Relaxed structures: F-43m CuI(111)A on P-3m1 SrZn2P2(0001)

4 cells of CuI(111)A on 4 of SrZn2P2(0001), with [1-10] along [11-20]; the film is strained by −3.9% and −3.9% in the plane and +3.5% along its normal. The learned potential PET-MAD placed the film on the substrate, for up to three pairs of terminations. DFT then relaxed up to 6 Å on each side of the interface, with the rest of the substrate held and the rest of the film rigid, and the same atoms of each slab alone.

The interface (28 Cu, 28 I, 32 P, 16 Sr and 32 Zn atoms), relaxed in r2SCAN+rVV10:
136
Lattice="8.1361 0 0 -4.0681 7.0461 0 0 0 64.8" pbc="T T F"
Zn 2.032 1.176 6.632
Zn 6.1 1.176 6.632
Zn -0.002 4.699 6.632
Zn 4.066 4.699 6.632
P -0.003 2.349 6.979
P 4.065 2.349 6.979
P -2.037 5.872 6.979
P 2.031 5.872 6.979
Sr 4.066 0.001 9.046
Sr 8.134 0.001 9.046
Sr 2.032 3.524 9.046
Sr 6.1 3.524 9.046
P 2.033 1.174 10.981
P 6.101 1.174 10.981
P -0.001 4.697 10.981
P 4.067 4.697 10.981
Zn 0 2.349 11.644
Zn 4.068 2.349 11.644
Zn -2.034 5.872 11.644
Zn 2.034 5.872 11.644
Zn 2.034 1.174 13.487
Zn 6.102 1.174 13.487
Zn 0 4.697 13.487
Zn 4.068 4.697 13.487
P 0 2.349 14.154
P 4.068 2.349 14.154
P -2.034 5.872 14.154
P 2.034 5.872 14.154
Sr 0 0 16.105
Sr 4.068 0 16.105
Sr -2.034 3.523 16.105
Sr 2.034 3.523 16.105
P 2.034 1.174 18.057
P 6.102 1.174 18.057
P 0 4.697 18.057
P 4.068 4.697 18.057
Zn 0 2.349 18.724
Zn 4.068 2.349 18.724
Zn -2.034 5.872 18.724
Zn 2.034 5.872 18.724
Zn 2.034 1.174 20.567
Zn 6.102 1.174 20.567
Zn 0 4.697 20.567
Zn 4.068 4.697 20.567
P 0 2.349 21.233
P 4.068 2.349 21.233
P -2.034 5.872 21.233
P 2.034 5.872 21.233
Sr 0 0 23.185
Sr 4.068 0 23.185
Sr -2.034 3.523 23.185
Sr 2.034 3.523 23.185
P 2.034 1.174 25.136
P 6.102 1.174 25.136
P 0 4.697 25.136
P 4.068 4.697 25.136
Zn 0 2.349 25.803
Zn 4.068 2.349 25.803
Zn -2.034 5.872 25.803
Zn 2.034 5.872 25.803
Zn 2.034 1.174 27.646
Zn 6.102 1.174 27.646
Zn 0 4.697 27.646
Zn 4.068 4.697 27.646
P 0 2.347 28.313
P 4.071 2.347 28.313
P -2.033 5.866 28.309
P 2.035 5.868 28.316
Sr 2.03 3.506 30.262
Sr 6.097 3.522 30.26
Sr -4.059 7.043 30.255
Sr -0.017 7.043 30.254
P 2.023 1.167 32.248
P 6.089 1.165 32.246
P -0.024 4.676 32.269
P 4.066 4.678 32.268
Zn 0.02 2.311 32.787
Zn 4.027 2.313 32.787
Zn -2.044 5.907 32.809
Zn 2.023 5.861 32.79
Cu 6.081 1.422 34.489
Cu 0.021 5.029 34.499
Cu 4.002 5.014 34.499
I 3.976 0.316 35.65
I 0.029 0.303 35.653
I 2.006 3.738 35.666
I -2.06 3.787 35.703
Cu -0.051 0.249 38.191
Cu 4.053 0.251 38.188
Cu 2.004 3.809 38.199
Cu -2.065 3.778 38.269
I -0.02 2.601 39.233
I 4.02 2.602 39.233
I -2.07 6.145 39.229
I 1.997 6.138 39.245
Cu -0.032 2.606 41.788
Cu 4.036 2.606 41.788
Cu -2.066 6.129 41.788
Cu 2.002 6.129 41.788
I 2.003 1.431 42.803
I 6.071 1.431 42.803
I -0.031 4.954 42.803
I 4.037 4.954 42.803
Cu 2.002 1.431 45.365
Cu 6.07 1.431 45.365
Cu -0.032 4.954 45.365
Cu 4.036 4.954 45.365
I -0.032 0.257 46.38
I 4.037 0.257 46.38
I -2.066 3.78 46.38
I 2.003 3.78 46.38
Cu -0.032 0.257 48.942
Cu 4.036 0.257 48.942
Cu -2.066 3.78 48.942
Cu 2.002 3.78 48.942
I -0.032 2.606 49.957
I 4.037 2.606 49.957
I -2.066 6.129 49.957
I 2.003 6.129 49.957
Cu -0.032 2.606 52.52
Cu 4.036 2.606 52.52
Cu -2.066 6.129 52.52
Cu 2.002 6.129 52.52
I -0.032 4.955 53.39
I 1.997 1.429 53.563
I 6.073 1.429 53.565
I 4.035 4.96 53.561
Cu -0.038 4.991 55.838
Cu 1.894 1.367 56.138
Cu 6.185 1.367 56.143
Cu 4.039 5.086 56.135
I 4.036 0.291 57.161
I -2.09 3.766 57.15
I 2.034 3.765 57.154
I -0.03 0.257 57.344
Cu -0.024 4.946 58.152

The strained slab of F-43m CuI(111)A alone (28 Cu and 28 I atoms), relaxed in r2SCAN+rVV10:
56
Lattice="8.1361 0 0 -4.0681 7.0461 0 0 0 35.84" pbc="T T F"
I 3.745 0.425 6.629
I -0.155 0.474 6.613
I 1.749 3.77 6.611
I 5.814 3.928 6.662
Cu 3.674 5.159 7.456
Cu 5.861 1.496 7.59
Cu -0.19 5.103 7.586
Cu 4.065 0.24 9.129
Cu 8.025 0.186 9.121
Cu 2.013 3.887 9.119
Cu -1.971 3.718 9.182
I 0.024 2.57 10.307
I 4.017 2.624 10.293
I -2.089 6.126 10.293
I 1.964 6.151 10.341
Cu -0.043 2.595 12.861
Cu 4.025 2.595 12.861
Cu -2.077 6.118 12.861
Cu 1.991 6.118 12.861
I 1.991 1.421 13.876
I 6.059 1.421 13.876
I -0.043 4.944 13.876
I 4.025 4.944 13.876
Cu 1.991 1.421 16.438
Cu 6.059 1.421 16.438
Cu -0.043 4.944 16.438
Cu 4.025 4.944 16.438
I -0.043 0.247 17.453
I 4.025 0.247 17.453
I -2.077 3.77 17.453
I 1.991 3.77 17.453
Cu -0.043 0.246 20.015
Cu 4.025 0.246 20.015
Cu -2.077 3.77 20.015
Cu 1.991 3.77 20.015
I -0.043 2.595 21.03
I 4.025 2.595 21.03
I -2.077 6.118 21.03
I 1.991 6.118 21.03
Cu -0.043 2.595 23.593
Cu 4.025 2.595 23.593
Cu -2.077 6.118 23.593
Cu 1.991 6.118 23.593
I -0.044 4.944 24.463
I 1.986 1.419 24.636
I 6.062 1.419 24.637
I 4.024 4.95 24.634
Cu -0.049 4.98 26.911
Cu 1.882 1.357 27.211
Cu 6.173 1.356 27.216
Cu 4.027 5.076 27.208
I 4.025 0.281 28.234
I -2.102 3.755 28.223
I 2.022 3.755 28.227
I -0.041 0.246 28.417
Cu -0.036 4.935 29.225

The interface (28 Cu, 28 I, 32 P, 16 Sr and 32 Zn atoms), relaxed in r2SCAN+rVV10:
136
Lattice="8.1361 0 0 -4.0681 7.0461 0 0 0 67.2" pbc="T T F"
Zn 2.032 1.176 6.658
Zn 6.1 1.176 6.658
Zn -0.002 4.699 6.658
Zn 4.066 4.699 6.658
P -0.003 2.349 7.005
P 4.065 2.349 7.005
P -2.037 5.872 7.005
P 2.031 5.872 7.005
Sr 4.066 0.001 9.071
Sr 8.134 0.001 9.071
Sr 2.032 3.524 9.071
Sr 6.1 3.524 9.071
P 2.033 1.174 11.007
P 6.101 1.174 11.007
P -0.001 4.697 11.007
P 4.067 4.697 11.007
Zn 0 2.349 11.67
Zn 4.068 2.349 11.67
Zn -2.034 5.872 11.67
Zn 2.034 5.872 11.67
Zn 2.034 1.174 13.513
Zn 6.102 1.174 13.513
Zn 0 4.697 13.513
Zn 4.068 4.697 13.513
P 0 2.349 14.18
P 4.068 2.349 14.18
P -2.034 5.872 14.18
P 2.034 5.872 14.18
Sr 0 0 16.131
Sr 4.068 0 16.131
Sr -2.034 3.523 16.131
Sr 2.034 3.523 16.131
P 2.034 1.174 18.082
P 6.102 1.174 18.082
P 0 4.697 18.082
P 4.068 4.697 18.082
Zn 0 2.349 18.749
Zn 4.068 2.349 18.749
Zn -2.034 5.872 18.749
Zn 2.034 5.872 18.749
Zn 2.034 1.174 20.592
Zn 6.102 1.174 20.592
Zn 0 4.697 20.592
Zn 4.068 4.697 20.592
P 0 2.349 21.259
P 4.068 2.349 21.259
P -2.034 5.872 21.259
P 2.034 5.872 21.259
Sr 0 0 23.21
Sr 4.068 0 23.21
Sr -2.034 3.523 23.21
Sr 2.034 3.523 23.21
P 2.034 1.174 25.162
P 6.102 1.174 25.162
P 0 4.697 25.162
P 4.068 4.697 25.162
Zn 0 2.349 25.828
Zn 4.068 2.349 25.828
Zn -2.034 5.872 25.828
Zn 2.034 5.872 25.828
Zn 2.034 1.174 27.671
Zn 6.102 1.174 27.671
Zn 0 4.697 27.671
Zn 4.068 4.697 27.671
P 0.007 2.344 28.331
P 4.068 2.344 28.33
P -2.03 5.873 28.331
P 2.039 5.869 28.332
Sr 2.038 3.531 30.302
Sr 6.098 3.523 30.268
Sr 0.012 7.04 30.3
Sr 4.062 7.038 30.304
P 6.101 1.186 32.304
P -0.013 4.692 32.284
P 2.032 1.176 32.386
P 4.069 4.696 32.355
Zn 4.08 2.35 32.696
Zn -0.01 2.355 32.68
Zn -2.03 5.86 32.692
Zn 2.039 5.869 32.81
I 1.34 6.117 35.571
Cu 2.381 5.636 37.731
I 4.386 4.466 38.726
I 2.328 0.952 38.752
I 6.402 0.98 38.845
I 0.287 4.457 38.868
Cu 0.319 2.107 39.944
Cu 4.336 2.126 39.91
Cu -1.747 5.67 39.9
Cu 2.324 0.96 41.317
Cu 4.417 4.442 41.277
Cu 6.388 1.031 41.358
Cu 0.227 4.447 41.375
I -1.757 3.313 42.531
I 2.311 3.313 42.531
I -3.791 6.836 42.531
I 0.277 6.836 42.531
Cu -1.757 3.313 45.093
Cu 2.311 3.313 45.093
Cu -3.791 6.836 45.093
Cu 0.277 6.836 45.093
I 0.277 2.138 46.108
I 4.345 2.138 46.108
I -1.757 5.661 46.108
I 2.311 5.661 46.108
Cu 0.277 2.138 48.67
Cu 4.345 2.138 48.67
Cu -1.757 5.661 48.67
Cu 2.311 5.661 48.67
I 2.311 0.964 49.685
I 6.379 0.964 49.685
I 0.277 4.487 49.685
I 4.345 4.487 49.685
Cu 2.311 0.964 52.247
Cu 6.379 0.964 52.247
Cu 0.277 4.487 52.247
Cu 4.345 4.487 52.247
I -1.757 3.313 53.262
I 2.311 3.313 53.262
I -3.791 6.836 53.262
I 0.277 6.836 53.262
Cu 2.316 3.306 55.819
Cu -1.755 3.355 55.815
Cu -3.747 6.811 55.816
Cu 0.245 6.806 55.815
I 0.263 2.129 56.808
I 4.362 2.123 56.806
I 2.317 5.673 56.808
I -1.754 5.658 56.878
Cu 3.616 2.53 59.196
Cu 0.993 2.56 59.198
Cu 2.33 4.823 59.198
Cu -1.75 5.655 59.437
I 2.288 0.9 60.591
I 0.244 4.528 60.586
I 4.411 4.487 60.584

The strained slab of F-43m CuI(111)A alone (28 Cu and 28 I atoms), relaxed in r2SCAN+rVV10:
56
Lattice="8.1361 0 0 -4.0681 7.0461 0 0 0 38.4" pbc="T T F"
I 2.351 5.86 6.56
Cu 2.32 5.647 8.954
I 2.327 0.945 10.029
I 6.392 0.965 10.081
I 0.29 4.47 10.059
I 4.353 4.478 10.065
Cu 0.308 2.119 11.157
Cu 4.352 2.128 11.158
Cu -1.738 5.646 11.156
Cu 2.338 0.959 12.583
Cu 6.408 1.028 12.596
Cu 0.244 4.444 12.582
Cu 4.432 4.445 12.584
I -1.734 3.31 13.782
I 2.334 3.31 13.782
I -3.768 6.833 13.782
I 0.3 6.833 13.782
Cu -1.734 3.31 16.344
Cu 2.334 3.31 16.344
Cu -3.768 6.833 16.344
Cu 0.3 6.833 16.344
I 0.3 2.135 17.359
I 4.368 2.135 17.359
I -1.734 5.659 17.359
I 2.334 5.659 17.359
Cu 0.3 2.135 19.921
Cu 4.368 2.135 19.921
Cu -1.734 5.658 19.921
Cu 2.334 5.658 19.921
I 2.334 0.961 20.936
I 6.402 0.961 20.936
I 0.3 4.484 20.936
I 4.368 4.484 20.936
Cu 2.334 0.961 23.498
Cu 6.402 0.961 23.498
Cu 0.3 4.484 23.498
Cu 4.368 4.484 23.498
I -1.734 3.31 24.513
I 2.334 3.31 24.513
I -3.768 6.833 24.513
I 0.3 6.833 24.513
Cu 2.338 3.304 27.07
Cu -1.733 3.352 27.066
Cu -3.725 6.808 27.066
Cu 0.268 6.803 27.066
I 0.286 2.126 28.059
I 4.384 2.12 28.057
I -1.731 5.655 28.129
I 2.34 5.67 28.059
Cu 3.639 2.528 30.447
Cu 1.016 2.557 30.449
Cu 2.353 4.82 30.449
Cu -1.727 5.652 30.688
I 2.311 0.897 31.842
I 0.266 4.525 31.837
I 4.434 4.484 31.834
